Relaxed surfaces of Fe6SiB2 (Immm)

Miller indices refer to the conventional cell with roughly a = 6.7 Å, b = 6.9 Å, c = 7.6 Å. A slab's termination, or an adsorbate's site, needn't be the most stable one. Unless it was free, the lattice is the bulk crystal's, which may come from another functional.

A (110) slab with Si2 beyond the crystal's formula (12 B, 36 Fe and 8 Si atoms, net moment 82.2 μB), relaxed in r2SCAN:
56
Lattice="6.1888 0 0 -1.233 6.0647 0 0 0 28.5053" pbc="T T F"
Si 6.073 0.094 7.066
Si 2.329 3.154 7.164
Fe 0.483 4.662 7.594
Fe 0.438 2.151 8.135
Fe 2.935 5.206 8.135
Fe 2.681 1.141 8.436
Fe 4.371 3.21 8.436
B 4.812 1.125 8.684
Fe -0.974 5.853 9.386
B -0.072 3.927 9.48
B 1.094 5.353 9.48
Fe 2.004 3.42 9.606
B 3.661 2.066 10.153
Fe 4.064 0.006 10.392
Fe 5.76 2.081 10.392
Fe 1.874 1.036 10.809
Fe 4.314 4.022 10.809
Fe 0.503 4.646 11.416
Si 6.009 0.147 11.843
Si 2.319 3.162 11.917
Fe 4.081 1.722 12.324
Fe 0.218 2.393 12.774
Fe 2.654 5.374 12.774
Fe 1.743 0.371 13.349
Fe 4.939 4.283 13.349
B 0.917 4.307 13.542
Fe 2.612 2.923 14.224
Fe 5.61 0.473 14.282
B 3.542 1.002 14.253
B 4.68 2.394 14.253
B -0.117 5.153 14.963
Fe 0.291 3.024 15.157
Fe 2.05 5.177 15.157
Fe 1.815 1.003 15.731
Fe 4.335 4.086 15.731
Fe 4.141 1.673 16.181
Si 5.903 0.234 16.588
Si 2.213 3.248 16.662
Fe 0.297 4.814 17.09
Fe 0.16 2.359 17.696
Fe 2.676 5.438 17.696
Fe 2.462 1.315 18.113
Fe 4.158 3.39 18.113
B 4.561 1.33 18.352
Fe -1.203 6.041 18.899
B -0.293 4.108 19.025
B 0.872 5.534 19.025
Fe 1.775 3.607 19.12
B 3.41 2.271 19.821
Fe 3.851 0.186 20.07
Fe 5.541 2.254 20.07
Fe 1.595 1.244 20.371
Fe 4.054 4.254 20.371
Fe 0.317 4.798 20.912
Si 5.893 0.242 21.342
Si 2.149 3.301 21.439

A (110) slab with Fe2Si4 beyond the crystal's formula (16 B, 50 Fe and 12 Si atoms, net moment 116.4 μB), relaxed in r2SCAN:
78
Lattice="7.832 0 0 0 9.5845 0 0 0 24.6211" pbc="T T F"
Fe 0 7.232 7.342
Si 0 4.793 7.393
Si 0 0.169 7.531
Si 3.916 0.62 7.46
Si 3.916 5.198 7.606
Fe 0 2.553 8.025
Fe 3.916 7.601 8.063
Fe 1.957 1.11 8.581
Fe 5.875 1.11 8.581
Fe 1.896 6.001 8.592
Fe 5.936 6.001 8.592
Fe 2.484 3.584 8.745
Fe 5.348 3.584 8.745
Fe 1.358 8.361 8.993
Fe 6.474 8.361 8.993
B 3.916 1.967 9.168
B 0 6.756 9.418
Fe 0 4.611 9.788
Fe 3.916 9.406 9.812
B 0.911 2.675 9.894
B 6.921 2.675 9.894
Fe 0 0.737 10.023
Fe 3.916 5.542 10.032
B 3.011 7.479 9.987
B 4.821 7.479 9.987
B 3.916 3.376 10.422
B 0 8.2 10.673
Fe 2.557 1.786 10.831
Fe 5.275 1.786 10.831
Fe 1.41 6.592 10.971
Fe 6.422 6.592 10.971
Fe 2.004 4.152 11.185
Fe 5.828 4.152 11.185
Fe 1.936 8.982 11.285
Fe 5.896 8.982 11.285
Fe 0 2.703 11.798
Fe 3.916 7.496 11.926
Si 0 0.383 12.311
Si 3.916 0.383 12.311
Si 0 5.175 12.311
Si 3.916 5.175 12.311
Fe 3.916 2.854 12.695
Fe 0 7.647 12.823
Fe 1.936 1.368 13.336
Fe 5.896 1.368 13.336
Fe 2.004 6.198 13.436
Fe 5.828 6.198 13.436
Fe 1.41 3.758 13.65
Fe 6.422 3.758 13.65
Fe 2.557 8.563 13.79
Fe 5.275 8.563 13.79
B 0 2.15 13.948
B 3.916 6.973 14.2
Fe 0 0.028 14.598
B 3.011 2.871 14.634
B 4.821 2.871 14.634
Fe 3.916 4.808 14.589
B 0.911 7.675 14.727
B 6.921 7.675 14.727
Fe 3.916 0.944 14.809
Fe 0 5.739 14.833
B 0 3.594 15.203
B 3.916 8.383 15.453
Fe 1.358 1.989 15.629
Fe 6.474 1.989 15.629
Fe 2.484 6.766 15.876
Fe 5.348 6.766 15.876
Fe 1.896 4.349 16.029
Fe 5.936 4.349 16.029
Fe 1.957 9.24 16.04
Fe 5.875 9.24 16.04
Fe 3.916 2.749 16.558
Fe 0 7.797 16.596
Si 3.916 5.152 17.015
Si 0 0.597 17.091
Si 3.916 0.146 17.161
Si 0 5.557 17.228
Fe 0 3.118 17.279

A (110) slab with Fe2Si2 beyond the crystal's formula (8 B, 26 Fe and 6 Si atoms, net moment 60.4 μB), relaxed in r2SCAN:
40
Lattice="6.1888 0 0 -1.233 6.0647 0 0 0 24.6211" pbc="T T F"
Fe 0.525 4.628 7.276
Si 2.402 3.094 7.432
Si 5.996 0.157 7.523
Fe 4.155 1.662 8.031
Fe 0.324 2.311 8.564
Fe 2.756 5.286 8.564
Fe 1.801 0.331 8.91
Fe 4.991 4.234 8.91
B 0.948 4.282 9.321
Fe 2.616 2.919 9.807
B 3.533 1.006 9.944
B 4.674 2.402 9.944
Fe 5.602 0.479 10.006
B -0.17 5.196 10.596
Fe 0.203 3.098 10.9
Fe 1.96 5.249 10.9
Fe 1.697 1.109 11.251
Fe 4.207 4.181 11.251
Fe 4.098 1.709 11.862
Si 5.892 0.242 12.311
Si 2.182 3.275 12.311
Fe 0.265 4.84 12.759
Fe 0.157 2.368 13.37
Fe 2.666 5.44 13.37
Fe 2.403 1.3 13.721
Fe 4.16 3.451 13.721
B 4.533 1.353 14.026
Fe 6.183 0.005 14.615
B -0.311 4.147 14.677
B 0.83 5.544 14.677
Fe 1.747 3.63 14.814
B 3.415 2.267 15.3
Fe 3.795 0.154 15.711
Fe 5.561 2.315 15.711
Fe 1.607 1.263 16.057
Fe 4.039 4.238 16.057
Fe 0.208 4.887 16.59
Si 5.789 0.327 17.098
Si 1.961 3.455 17.189
Fe 3.838 1.921 17.345

A (110) slab with Fe4Si4 beyond the crystal's formula (16 B, 52 Fe and 12 Si atoms, net moment 121.1 μB), relaxed in r2SCAN:
80
Lattice="7.832 0 0 0 9.5845 0 0 0 25.7469" pbc="T T F"
Fe 1.756 3.941 7.45
Si 4.095 0.022 7.918
Fe 3.878 2.453 7.856
Si 7.459 4.841 7.942
Si 3.871 5.008 8.043
Si 0.001 0.351 8.175
Fe 3.826 7.403 8.578
Fe 0.065 2.646 8.672
Fe 2.061 1.18 9.118
Fe 1.816 5.909 9.113
Fe 5.842 6.009 9.085
Fe 5.837 1.223 9.163
Fe 1.336 8.364 9.389
Fe 6.424 8.412 9.373
Fe 5.353 3.626 9.48
Fe 2.597 3.553 9.59
B 7.779 6.777 9.799
B 3.955 1.989 9.973
Fe 3.919 9.423 10.331
Fe 0.016 4.635 10.357
B 2.972 7.484 10.445
B 6.961 2.681 10.526
B 4.804 7.477 10.451
Fe 0.01 0.745 10.612
B 0.93 2.682 10.553
Fe 3.878 5.548 10.558
B 7.81 8.193 11.094
B 3.94 3.425 11.227
Fe 1.344 6.595 11.421
Fe 6.437 6.58 11.411
Fe 2.529 1.793 11.527
Fe 5.343 1.811 11.525
Fe 5.867 4.19 11.824
Fe 5.89 8.948 11.777
Fe 1.924 8.95 11.757
Fe 1.982 4.171 11.872
Fe 3.891 7.49 12.359
Fe 0.008 2.7 12.462
Si 0 0.383 12.873
Si 3.916 0.383 12.873
Si 0 5.175 12.873
Si 3.916 5.175 12.873
Fe 7.824 7.65 13.285
Fe 3.941 2.86 13.388
Fe 1.965 6.16 13.923
Fe 5.851 6.179 13.875
Fe 1.942 1.402 13.97
Fe 5.908 1.4 13.99
Fe 2.489 8.538 14.222
Fe 5.303 8.557 14.22
Fe 1.395 3.77 14.336
Fe 6.488 3.755 14.326
B 3.892 6.925 14.519
B 0.022 2.157 14.653
Fe 7.822 0.021 15.135
Fe 3.954 4.802 15.189
B 0.871 7.669 15.221
B 6.902 7.668 15.194
B 3.028 2.873 15.296
B 4.86 2.866 15.302
Fe 3.913 0.927 15.416
Fe 7.816 5.715 15.39
B 3.877 8.36 15.774
B 0.053 3.573 15.948
Fe 5.235 6.797 16.157
Fe 2.479 6.724 16.267
Fe 1.408 1.938 16.374
Fe 6.496 1.986 16.358
Fe 6.016 4.441 16.634
Fe 1.995 9.127 16.584
Fe 5.771 9.17 16.629
Fe 1.99 4.341 16.661
Fe 7.767 7.704 17.075
Fe 4.006 2.947 17.169
Si -0.001 0.414 17.572
Si 3.961 5.342 17.703
Si 3.737 0.743 17.829
Si 0.373 5.509 17.805
Fe 3.954 7.897 17.891
Fe 6.076 6.409 18.297

A (110) slab with Fe6Si4 beyond the crystal's formula (16 B, 54 Fe and 12 Si atoms, net moment 127.2 μB), relaxed in r2SCAN:
82
Lattice="7.832 0 0 0 9.5845 0 0 0 25.7469" pbc="T T F"
Fe 1.749 3.966 7.466
Fe 3.857 2.493 7.813
Fe 7.796 7.33 7.819
Si 3.952 0.083 7.946
Si 7.437 4.855 7.891
Si 3.87 5.031 8.046
Si 7.801 0.263 8.08
Fe 0 2.622 8.601
Fe 3.823 7.431 8.583
Fe 1.997 1.238 9.084
Fe 5.818 1.199 9.137
Fe 1.816 5.963 9.08
Fe 5.825 6.053 9.114
Fe 5.365 3.62 9.418
Fe 1.378 8.406 9.45
Fe 6.43 8.408 9.481
Fe 2.6 3.557 9.573
B 3.935 1.966 9.913
B 7.789 6.777 9.886
Fe 0.018 4.617 10.329
Fe 3.906 9.407 10.35
B 0.919 2.682 10.514
B 6.948 2.676 10.495
B 2.984 7.476 10.494
B 4.791 7.479 10.492
Fe 7.831 0.746 10.571
Fe 3.873 5.541 10.558
B 3.939 3.415 11.187
B 7.818 8.204 11.16
Fe 2.525 1.779 11.487
Fe 5.321 1.805 11.474
Fe 1.365 6.596 11.454
Fe 6.419 6.583 11.458
Fe 5.864 4.179 11.799
Fe 1.928 8.953 11.806
Fe 5.885 8.971 11.809
Fe 1.976 4.16 11.855
Fe 7.829 2.697 12.422
Fe 3.893 7.49 12.407
Si 0 0.383 12.873
Si 3.916 0.383 12.873
Si 0 5.175 12.873
Si 3.916 5.175 12.873
Fe 3.939 2.86 13.34
Fe 0.003 7.653 13.325
Fe 1.947 1.379 13.938
Fe 5.904 1.397 13.941
Fe 1.968 6.171 13.948
Fe 5.856 6.19 13.892
Fe 1.413 3.767 14.288
Fe 6.467 3.754 14.293
Fe 2.511 8.545 14.273
Fe 5.307 8.57 14.26
B 0.014 2.146 14.587
B 3.893 6.935 14.56
Fe 0.001 0.019 15.176
Fe 3.959 4.809 15.189
B 6.913 7.668 15.233
B 3.041 2.871 15.255
B 4.848 2.874 15.253
B 0.884 7.673 15.252
Fe 3.926 0.943 15.397
Fe 7.814 5.733 15.418
B 3.897 8.384 15.834
B 0.043 3.573 15.861
Fe 5.232 6.793 16.174
Fe 1.402 1.942 16.266
Fe 6.454 1.944 16.297
Fe 2.467 6.73 16.329
Fe 2.007 4.297 16.632
Fe 2.014 9.151 16.61
Fe 6.016 4.387 16.666
Fe 5.835 9.112 16.663
Fe 0 7.728 17.146
Fe 4.009 2.919 17.164
Si 0.031 0.503 17.667
Si 3.962 5.319 17.7
Si 3.88 0.683 17.801
Fe 0.036 3.02 17.928
Si 0.395 5.495 17.856
Fe 3.975 7.857 17.934
Fe 6.083 6.384 18.28

A (110) slab with Fe4Si2 beyond the crystal's formula (16 B, 52 Fe and 10 Si atoms, net moment 124 μB), relaxed in r2SCAN:
78
Lattice="6.1888 0 0 2.466 12.1294 0 0 0 25.7469" pbc="T T F"
Fe 2.021 3.86 7.509
Si 4.012 2.571 7.804
Fe 5.635 4.499 7.833
Si 1.398 6.194 8.045
Si 0.283 0.158 8.178
Fe 2.054 1.65 8.636
Fe 3.305 7.696 8.553
Fe 5.935 2.331 9.12
Fe 3.464 5.245 9.109
Fe 7.046 8.342 9.153
Fe 4.634 11.242 9.206
Fe 4.367 0.348 9.328
Fe 2.374 10.303 9.439
Fe 5.622 6.366 9.504
Fe 1.143 4.267 9.596
B 6.493 10.351 9.829
B 5.244 4.296 9.945
Fe 3.591 2.948 10.284
Fe 4.839 9.001 10.308
B 2.668 0.984 10.473
B 1.519 2.401 10.524
B 3.889 7.078 10.494
B 2.746 8.485 10.451
Fe 0.579 0.48 10.621
Fe 1.84 6.528 10.558
B 7.582 11.261 11.089
B 6.359 5.217 11.22
Fe 5.977 3.098 11.495
Fe 4.207 5.267 11.498
Fe 7.215 9.16 11.456
Fe 5.508 11.3 11.452
Fe 4.51 1.108 11.748
Fe 5.708 7.195 11.814
Fe 3.222 10.265 11.768
Fe 1.978 4.144 11.869
Fe 2.132 1.667 12.398
Fe 3.306 7.808 12.413
Si 1.533 6.301 12.835
Si 0.293 0.248 12.912
Si 4.007 3.275 12.873
Si 5.24 9.339 12.873
Fe 5.882 4.882 13.349
Fe 7.174 10.87 13.333
Fe 6.036 2.405 13.878
Fe 4.773 11.483 13.933
Fe 3.504 5.441 13.999
Fe 7.259 8.413 13.979
Fe 3.807 1.282 14.248
Fe 2.037 3.451 14.252
Fe 4.973 7.379 14.295
Fe 3.265 9.518 14.29
B 1.655 1.332 14.527
B 2.899 7.418 14.658
Fe 1.246 6.069 15.125
Fe 6.174 0.021 15.189
B 6.496 4.148 15.223
B 5.347 5.565 15.274
B 7.734 10.194 15.296
B 6.591 11.601 15.253
Fe 5.642 9.677 15.439
Fe 4.424 3.601 15.463
B 2.77 2.254 15.802
B 3.987 8.328 15.917
Fe 2.393 0.183 16.243
Fe 0.683 2.282 16.151
Fe 1.917 8.376 16.308
Fe 3.648 6.201 16.419
Fe 5.846 7.436 16.541
Fe 4.55 1.304 16.638
Fe 2.08 4.218 16.627
Fe 3.435 10.337 16.594
Fe 5.96 4.899 17.111
Fe 7.176 10.982 17.194
Si 1.543 6.391 17.569
Si 0.427 0.355 17.701
Fe 2.379 2.05 17.914
Si 4.003 3.978 17.943
Fe 5.993 2.689 18.238

A (110) slab with Fe6Si4 beyond the crystal's formula (16 B, 54 Fe and 12 Si atoms, net moment 127.3 μB), relaxed in r2SCAN:
82
Lattice="6.1888 0 0 2.466 12.1294 0 0 0 25.7469" pbc="T T F"
Fe 1.995 3.866 7.503
Fe 5.321 7.146 7.458
Si 4.019 2.626 7.795
Fe 5.622 4.544 7.796
Si 4.63 9.381 7.881
Si 1.359 6.213 7.994
Si 0.311 0.225 8.183
Fe 2.071 1.703 8.637
Fe 3.209 7.689 8.607
Fe 3.503 5.278 8.946
Fe 5.943 2.374 9.107
Fe 6.969 8.385 9.088
Fe 4.686 11.313 9.131
Fe 4.398 0.374 9.322
Fe 2.442 10.276 9.348
Fe 1.171 4.291 9.618
Fe 5.64 6.356 9.604
B 6.508 10.377 9.845
B 5.239 4.311 9.92
Fe 3.59 2.973 10.296
Fe 4.829 8.988 10.313
B 2.675 0.995 10.459
B 1.521 2.412 10.529
Fe 1.822 6.507 10.528
B 3.867 7.068 10.512
B 2.714 8.453 10.452
Fe 0.586 0.489 10.622
B 7.594 11.248 11.061
B 6.333 5.209 11.249
Fe 7.213 9.154 11.446
Fe 5.507 11.306 11.446
Fe 5.954 3.103 11.465
Fe 4.136 5.241 11.472
Fe 4.514 1.104 11.747
Fe 3.226 10.267 11.734
Fe 1.924 4.116 11.931
Fe 5.635 7.159 11.903
Fe 2.14 1.659 12.389
Fe 3.274 7.827 12.421
Si 1.519 6.312 12.817
Si 0.307 0.237 12.93
Si 4.007 3.275 12.873
Si 5.24 9.339 12.873
Fe 7.207 10.852 13.326
Fe 5.874 4.89 13.358
Fe 6.091 2.433 13.816
Fe 4.845 11.519 13.844
Fe 3.5 5.445 13.999
Fe 7.255 8.412 14.013
Fe 3.878 1.308 14.275
Fe 2.06 3.446 14.281
Fe 4.974 7.372 14.3
Fe 3.267 9.524 14.301
B 1.682 1.34 14.497
B 2.887 7.43 14.686
Fe 1.239 6.06 15.125
Fe 6.192 0.043 15.219
B 6.493 4.137 15.218
B 6.614 11.61 15.235
B 5.34 5.554 15.288
B 7.767 10.225 15.295
Fe 5.652 9.69 15.433
Fe 4.425 3.576 15.451
B 2.776 2.238 15.827
B 3.972 8.301 15.902
Fe 2.375 0.193 16.143
Fe 0.654 2.258 16.129
Fe 3.617 6.175 16.424
Fe 1.85 8.402 16.399
Fe 2.071 4.175 16.64
Fe 5.794 7.366 16.615
Fe 3.511 10.293 16.659
Fe 4.511 1.271 16.801
Fe 5.943 4.846 17.11
Fe 7.271 10.99 17.14
Si 1.515 6.324 17.564
Si 0.467 0.336 17.753
Si 5.851 9.297 17.866
Fe 2.392 2.006 17.951
Si 3.995 3.923 17.952
Fe 6.02 2.683 18.244
Fe 5.159 11.533 18.289

A (110) slab with Fe4Si2 beyond the crystal's formula (8 B, 28 Fe and 6 Si atoms, net moment 66.8 μB), relaxed in r2SCAN:
42
Lattice="6.1888 0 0 -1.233 6.0647 0 0 0 25.7469" pbc="T T F"
Fe 4.23 3.832 7.472
Si 2.185 2.714 7.836
Fe 0.481 4.509 7.796
Si 5.953 0.102 8.037
Fe 4.116 1.605 8.587
Fe 0.208 2.317 9.059
Fe 2.729 5.174 9.106
Fe 1.815 0.382 9.374
Fe 5.045 4.273 9.587
B 0.93 4.275 9.903
Fe 2.61 2.928 10.305
B 3.546 0.982 10.481
B 4.677 2.389 10.503
Fe 5.604 0.45 10.557
B -0.152 5.201 11.181
Fe 0.218 3.06 11.472
Fe 1.957 5.244 11.455
Fe 1.718 1.104 11.793
Fe 4.213 4.152 11.86
Fe 4.085 1.684 12.406
Si 5.892 0.242 12.873
Si 2.182 3.275 12.873
Fe 0.278 4.865 13.341
Fe 0.15 2.397 13.887
Fe 2.645 5.445 13.954
Fe 2.406 1.305 14.292
Fe 4.145 3.489 14.275
B 4.515 1.348 14.566
Fe -0.007 0.034 15.189
B -0.313 4.16 15.244
B 0.817 5.567 15.265
Fe 1.753 3.621 15.441
B 3.433 2.274 15.844
Fe 5.507 2.276 16.16
Fe 3.781 0.103 16.373
Fe 1.634 1.375 16.641
Fe 4.156 4.232 16.688
Fe 0.247 4.944 17.16
Si 5.831 0.383 17.709
Si 2.178 3.835 17.911
Fe 3.882 2.04 17.951
Fe 0.133 2.717 18.275

A (110) slab with Fe8Si4 beyond the crystal's formula (16 B, 56 Fe and 12 Si atoms, net moment 132.8 μB), relaxed in r2SCAN:
84
Lattice="6.1888 0 0 2.466 12.1294 0 0 0 26.5924" pbc="T T F"
Fe 4.702 11.626 7.283
Fe 2.968 9.904 7.788
Fe 4.095 1.145 7.874
Si 5.118 9.027 8.145
Si 3.408 3.334 8.324
Fe 6.802 10.718 8.257
Si 0.101 0.15 8.376
Si 1.545 6.301 8.578
Fe 1.982 1.576 8.999
Fe 3.301 7.802 9.041
Fe 5.742 2.319 9.509
Fe 3.447 5.274 9.55
Fe 7.092 8.437 9.489
Fe 4.638 11.317 9.639
Fe 1.218 4.217 9.768
Fe 5.658 6.386 9.768
Fe 4.371 0.293 10.029
Fe 2.364 10.338 10.001
B 5.273 4.308 10.26
B 6.464 10.373 10.382
Fe 4.831 9.015 10.709
Fe 3.602 2.928 10.753
B 1.49 2.401 10.866
B 3.907 7.059 10.857
B 2.745 8.48 10.918
Fe 0.543 0.494 10.99
B 2.622 1.011 10.956
Fe 1.821 6.565 11.014
B 6.373 5.188 11.498
B 7.586 11.273 11.679
Fe 5.987 3.111 11.861
Fe 4.272 5.243 11.865
Fe 7.21 9.151 11.91
Fe 5.421 11.336 11.978
Fe 5.741 7.177 12.144
Fe 1.997 4.209 12.163
Fe 4.46 1.123 12.308
Fe 3.202 10.198 12.288
Fe 3.36 7.74 12.791
Fe 2.046 1.762 12.854
Si 0.321 0.204 13.283
Si 4.007 3.275 13.296
Si 1.505 6.345 13.309
Si 5.24 9.339 13.296
Fe 5.968 4.787 13.738
Fe 7.121 10.938 13.802
Fe 3.554 5.426 14.284
Fe 7.278 8.48 14.305
Fe 6.017 2.34 14.43
Fe 4.74 11.501 14.448
Fe 5.06 7.343 14.615
Fe 3.743 1.306 14.728
Fe 2.028 3.438 14.731
Fe 3.27 9.528 14.682
B 2.894 7.406 14.913
B 1.642 1.361 15.095
B 5.392 5.538 15.636
Fe 1.283 6.055 15.603
Fe 2.47 12.113 15.579
B 6.525 4.148 15.727
B 7.736 10.199 15.674
B 6.574 11.62 15.736
Fe 4.412 3.621 15.84
Fe 5.65 9.664 15.883
B 4.016 8.305 16.211
B 2.741 2.241 16.332
Fe 3.644 6.256 16.563
Fe 1.928 8.34 16.592
Fe 2.357 0.163 16.824
Fe 0.607 2.332 16.824
Fe 4.568 1.275 17.042
Fe 5.842 7.362 16.953
Fe 2.272 4.23 17.083
Fe 3.388 10.241 17.103
Fe 6.032 4.973 17.594
Fe 7.179 10.876 17.551
Si 0.28 0.248 18.015
Si 1.725 6.399 18.216
Si 4.607 3.215 18.268
Fe 3.679 7.96 18.335
Si 5.363 9.651 18.447
Fe 3.92 5.404 18.718
Fe 7.512 8.775 18.805
Fe 5.779 7.052 19.31

A (110) slab with Fe10Si4 beyond the crystal's formula (16 B, 58 Fe and 12 Si atoms, net moment 139.5 μB), relaxed in r2SCAN:
86
Lattice="7.832 0 0 0 9.5845 0 0 0 26.5924" pbc="T T F"
Fe 5.683 6.393 7.361
Fe 5.908 3.791 7.776
Fe 5.528 9.002 7.861
Fe 7.76 7.456 8.123
Si 0.02 5.051 8.176
Si 3.185 9.439 8.202
Fe 3.9 2.254 8.287
Si 3.899 4.981 8.423
Si 7.803 0.327 8.484
Fe 7.787 2.725 9.021
Fe 3.971 7.384 8.959
Fe 5.796 1.27 9.537
Fe 1.902 5.966 9.468
Fe 1.942 1.259 9.627
Fe 5.928 5.95 9.669
Fe 1.438 8.415 9.802
Fe 2.541 3.615 9.914
Fe 6.474 8.36 9.912
Fe 5.228 3.593 10.008
B 0.03 6.791 10.259
B 3.887 2.012 10.405
Fe 7.828 4.652 10.717
Fe 3.949 9.468 10.657
B 3.027 7.49 10.846
B 0.877 2.714 10.929
B 6.899 2.714 10.948
B 4.83 7.486 10.893
Fe 7.797 0.766 11.006
Fe 3.874 5.554 10.98
B 0.024 8.233 11.542
B 3.9 3.449 11.654
Fe 2.499 1.842 11.948
Fe 1.397 6.618 11.857
Fe 6.475 6.629 11.92
Fe 5.307 1.83 11.968
Fe 1.966 4.232 12.212
Fe 1.956 9.002 12.155
Fe 5.891 8.997 12.215
Fe 5.85 4.222 12.269
Fe 3.917 7.501 12.788
Fe 7.815 2.717 12.856
Si 0 0.383 13.296
Si 3.916 0.383 13.296
Si 0 5.175 13.296
Si 3.916 5.175 13.296
Fe 0.017 7.633 13.737
Fe 3.915 2.849 13.804
Fe 1.982 6.127 14.324
Fe 5.876 1.348 14.438
Fe 1.941 1.353 14.378
Fe 5.866 6.118 14.38
Fe 2.525 8.52 14.624
Fe 5.333 8.508 14.644
Fe 1.357 3.721 14.672
Fe 6.435 3.732 14.735
B 3.933 6.901 14.938
B 7.808 2.117 15.05
Fe 0.035 0 15.586
Fe 3.958 4.796 15.612
B 0.933 7.636 15.645
B 3.002 2.864 15.7
B 4.805 2.86 15.746
B 6.955 7.636 15.664
Fe 3.883 0.882 15.935
Fe 0.004 5.698 15.875
B 3.945 8.338 16.187
B 7.802 3.559 16.333
Fe 2.604 6.757 16.584
Fe 1.358 1.99 16.681
Fe 5.291 6.735 16.679
Fe 6.394 1.935 16.791
Fe 1.904 4.4 16.924
Fe 5.89 9.091 16.965
Fe 5.93 4.384 17.124
Fe 2.036 9.08 17.055
Fe 3.861 2.966 17.633
Fe 0.045 7.625 17.571
Si 0.029 0.439 18.109
Si 3.933 5.369 18.169
Fe 3.932 8.096 18.305
Si 4.647 0.911 18.391
Si 7.812 5.299 18.416
Fe 0.072 2.894 18.47
Fe 2.304 1.348 18.731
Fe 1.924 6.559 18.816
Fe 2.149 3.957 19.231

A (110) slab with Fe10Si4 beyond the crystal's formula (16 B, 58 Fe and 12 Si atoms, net moment 139.4 μB), relaxed in r2SCAN:
86
Lattice="7.832 0 0 0 9.5845 0 0 0 25.7469" pbc="T T F"
Fe 5.939 3.636 7.411
Fe 1.899 3.656 7.418
Fe 2.408 9.204 7.517
Fe 0.167 7.446 7.691
Si 4.773 9.398 7.712
Si 7.817 5.013 7.783
Fe 3.913 2.137 7.908
Si 3.918 4.865 7.994
Si 0.044 0.338 8.059
Fe 3.864 7.376 8.475
Fe 0.013 2.679 8.622
Fe 1.914 5.948 9.014
Fe 5.905 5.924 9.026
Fe 1.995 1.268 9.219
Fe 5.877 1.265 9.194
Fe 6.408 8.372 9.3
Fe 1.367 8.365 9.466
Fe 2.583 3.586 9.634
Fe 5.251 3.586 9.623
B 7.815 6.749 9.78
B 3.919 1.994 10.028
Fe 3.887 9.444 10.136
Fe 0 4.634 10.323
B 3.002 7.456 10.409
B 4.808 7.455 10.38
Fe 3.904 5.527 10.521
Fe 0.001 0.739 10.599
B 0.901 2.695 10.56
B 6.938 2.694 10.555
B 7.811 8.19 11.07
B 3.916 3.423 11.292
Fe 1.365 6.567 11.396
Fe 6.448 6.586 11.383
Fe 2.495 1.796 11.588
Fe 5.332 1.791 11.555
Fe 5.877 8.954 11.704
Fe 1.948 8.929 11.779
Fe 1.97 4.167 11.909
Fe 5.865 4.171 11.898
Fe 3.923 7.499 12.313
Fe 0.003 2.699 12.478
Si 0 0.383 12.873
Si 3.916 0.383 12.873
Si 0 5.175 12.873
Si 3.916 5.175 12.873
Fe 7.829 7.651 13.269
Fe 3.909 2.851 13.434
Fe 1.968 6.179 13.848
Fe 5.862 6.183 13.838
Fe 1.955 1.396 14.043
Fe 5.884 1.421 13.968
Fe 2.5 8.559 14.192
Fe 5.337 8.554 14.159
Fe 1.384 3.764 14.364
Fe 6.467 3.783 14.351
B 3.916 6.927 14.455
B 0.021 2.16 14.677
Fe 7.831 0.026 15.148
Fe 3.928 4.823 15.226
B 0.894 7.656 15.192
B 6.931 7.655 15.186
B 4.83 2.894 15.337
B 3.024 2.895 15.367
Fe 0 5.716 15.424
Fe 3.945 0.906 15.611
B 3.913 8.356 15.719
B 0.017 3.601 15.967
Fe 2.581 6.764 16.124
Fe 5.25 6.764 16.113
Fe 6.465 1.985 16.281
Fe 1.425 1.978 16.447
Fe 5.837 9.082 16.527
Fe 1.955 9.085 16.553
Fe 1.927 4.426 16.721
Fe 5.918 4.402 16.733
Fe 7.819 7.671 17.125
Fe 3.968 2.974 17.271
Si 7.788 0.428 17.688
Si 3.915 5.485 17.753
Fe 3.92 8.213 17.839
Si 3.059 0.952 18.034
Si 0.015 5.337 17.964
Fe 7.665 2.904 18.056
Fe 5.424 1.146 18.23
Fe 1.893 6.714 18.336
Fe 5.933 6.694 18.329

A (110) slab with Fe10Si5 beyond the crystal's formula (14 B, 52 Fe and 12 Si atoms, net moment 123 μB), relaxed in r2SCAN:
78
Lattice="7.832 0 0 0 9.5845 0 0 0 24.6211" pbc="T T F"
Fe 0 7.292 7.275
Si 3.916 0.046 7.436
Fe 3.916 2.431 7.414
Si 0 4.87 7.422
Si 0 0.234 7.527
Si 3.916 5.031 7.573
Fe 0 2.616 8.036
Fe 3.916 7.39 8.034
Fe 1.992 1.188 8.557
Fe 5.84 1.188 8.557
Fe 1.913 6.005 8.556
Fe 5.919 6.005 8.556
Fe 2.488 3.612 8.916
Fe 5.344 3.612 8.916
Fe 1.387 8.38 8.913
Fe 6.445 8.38 8.913
B 0 6.762 9.331
Fe 0 4.603 9.81
Fe 3.916 9.408 9.798
B 0.903 2.667 9.944
B 6.929 2.667 9.944
B 3.012 7.478 9.941
B 4.82 7.478 9.941
Fe 0 0.742 10.003
Fe 3.916 5.559 10.007
B 3.916 3.478 10.622
B 0 8.193 10.599
Fe 2.622 1.797 10.791
Fe 5.21 1.797 10.791
Fe 1.396 6.581 10.906
Fe 6.436 6.581 10.906
Fe 1.974 4.138 11.277
Fe 5.858 4.138 11.277
Fe 1.941 8.972 11.25
Fe 5.891 8.972 11.25
Fe 0 2.687 11.857
Fe 3.916 7.489 11.86
Si 0 0.383 12.311
Si 3.916 0.383 12.311
Si 0 5.175 12.311
Si 3.916 5.175 12.311
Fe 3.916 2.861 12.761
Fe 0 7.663 12.764
Fe 1.974 6.212 13.344
Fe 5.858 6.212 13.344
Fe 1.941 1.378 13.371
Fe 5.891 1.378 13.371
Fe 1.396 3.769 13.715
Fe 6.436 3.769 13.715
Fe 2.622 8.553 13.83
Fe 5.21 8.553 13.83
B 0 2.157 14.023
B 3.916 6.872 14
Fe 0 0.023 14.618
Fe 3.916 4.791 14.614
B 3.012 2.872 14.68
B 4.82 2.872 14.68
B 0.903 7.683 14.678
B 6.929 7.683 14.678
Fe 3.916 0.942 14.823
Fe 0 5.747 14.811
B 0 3.588 15.29
Fe 1.387 1.97 15.708
Fe 6.445 1.97 15.708
Fe 2.488 6.738 15.705
Fe 5.344 6.738 15.705
Fe 1.913 4.345 16.065
Fe 5.919 4.345 16.065
Fe 1.992 9.162 16.064
Fe 5.84 9.162 16.064
Fe 3.916 2.96 16.587
Fe 0 7.734 16.585
Si 3.916 5.319 17.048
Si 0 0.531 17.094
Si 3.916 0.72 17.185
Si 0 5.48 17.199
Fe 3.916 7.919 17.207
Fe 0 3.058 17.346
